Relaxed structures from a DFT study of the aqueous cleavage of the Si-Si bond of Si(OH)3-SiH3 (a cluster model of silicon) by water; 4 further explicit waters

They can include metastable forms and fragments. Learned potentials proposed many of the starting structures.

The reactants' complex (16 H, 8 O and 2 Si atoms, singlet), relaxed in B3LYP-D4 in a continuum of water:
26
pbc="F F F"
O 0.2 0.455 -1.245
Si 0.097 1.064 0.291
O 1.634 1.245 0.831
O -0.767 0.023 1.242
Si -1.005 3.127 0.332
O 2.184 -1.377 -1.822
O -2.134 -0.331 -2.301
O 0.614 -2.162 1.965
O -3.239 -0.684 0.182
O 2.899 -1.172 0.778
H -0.652 0.177 -1.686
H 2.206 0.436 0.868
H -0.307 -0.809 1.551
H -1.076 3.672 1.713
H -2.391 2.963 -0.182
H -0.299 4.112 -0.53
H 1.473 -0.702 -1.707
H 2.797 -0.992 -2.467
H -2.599 0.388 -2.756
H -2.645 -0.484 -1.466
H 0.713 -2.249 2.925
H 1.511 -1.919 1.632
H -2.398 -0.484 0.655
H -3.436 -1.609 0.396
H 2.796 -1.338 -0.195
H 3.826 -1.351 0.996

The products' complex (16 H, 8 O and 2 Si atoms, singlet), relaxed in B3LYP-D4 in a continuum of water:
26
pbc="F F F"
O 0.787 0.816 -1.159
Si -0.206 1.624 -0.163
O -0.687 2.924 -1.037
O -1.506 0.702 0.289
Si -1.083 -0.138 -3.853
O 2.364 0.569 2.31
O 0.479 2.118 1.224
O -1.459 -1.003 2.457
O 1.242 -1.764 -0.717
O 1.073 -1.818 2.008
H 0.95 -0.158 -1.007
H -1.231 3.598 -0.605
H -2.08 0.35 -0.409
H -0.421 1.149 -4.17
H -1.992 0.032 -2.694
H -0.068 -1.175 -3.55
H 1.97 -0.338 2.284
H 2.507 0.758 3.25
H -1.884 -0.574 -5.026
H -1.53 -0.356 1.717
H -1.549 -0.474 3.264
H 1.182 1.555 1.655
H 0.536 -2.313 -1.089
H 1.174 -1.879 0.264
H 1.295 -2.617 2.51
H 0.135 -1.587 2.249

An intermediate (16 H, 8 O and 2 Si atoms, singlet), relaxed in B3LYP-D4 in a continuum of water:
26
pbc="F F F"
O 0.915 -0.732 0.792
Si -0.645 -1.348 0.994
O -0.295 -2.557 2.162
O -1.652 -0.367 1.905
Si -1.532 -2.827 -0.591
O -1.045 2.642 0.369
O 0.461 0.186 -2.62
O 2.326 2.046 -1.878
O -1.143 0.061 -0.473
O 1.562 1.906 0.753
H 1.588 -1.246 1.265
H 0.069 -2.261 3.011
H -1.84 -0.723 2.786
H -1.312 -4.26 -0.252
H -3.004 -2.625 -0.714
H -0.947 -2.595 -1.94
H -0.097 2.542 0.626
H -1.52 2.79 1.201
H 0.93 -0.649 -2.768
H 1.168 0.847 -2.405
H 2.117 2.094 -0.914
H 2.109 2.924 -2.228
H -1.191 0.999 -0.143
H -0.534 0.084 -1.264
H 2.143 2.13 1.495
H 1.368 0.937 0.834

An intermediate (16 H, 8 O and 2 Si atoms, singlet), relaxed in B3LYP-D4 in a continuum of water:
26
pbc="F F F"
O -0.109 2.008 -2.845
Si 0.187 1.245 -1.427
O -1.146 0.94 -0.562
O 0.968 -0.185 -1.648
Si -2.681 -1.824 -0.783
O 0.804 -2.135 0.292
O 1.226 2.222 -0.609
O 1.045 -0.509 2.257
O -1.046 0.963 2.163
O 2.779 1.195 1.426
H -0.836 1.697 -3.406
H -1.69 0.04 -0.702
H 1.747 -0.216 -2.226
H -3.021 -2.541 -2.081
H -1.846 -2.948 -0.16
H -3.972 -2.111 -0.029
H -0.117 -2.451 0.212
H 0.909 -1.508 -0.462
H 2.307 1.61 0.666
H 1.037 3.169 -0.531
H 0.18 0.049 2.277
H 0.931 -1.201 1.5
H -1.164 1.018 1.181
H -1.852 0.542 2.499
H 3.578 0.794 1.049
H 1.783 0.137 1.95
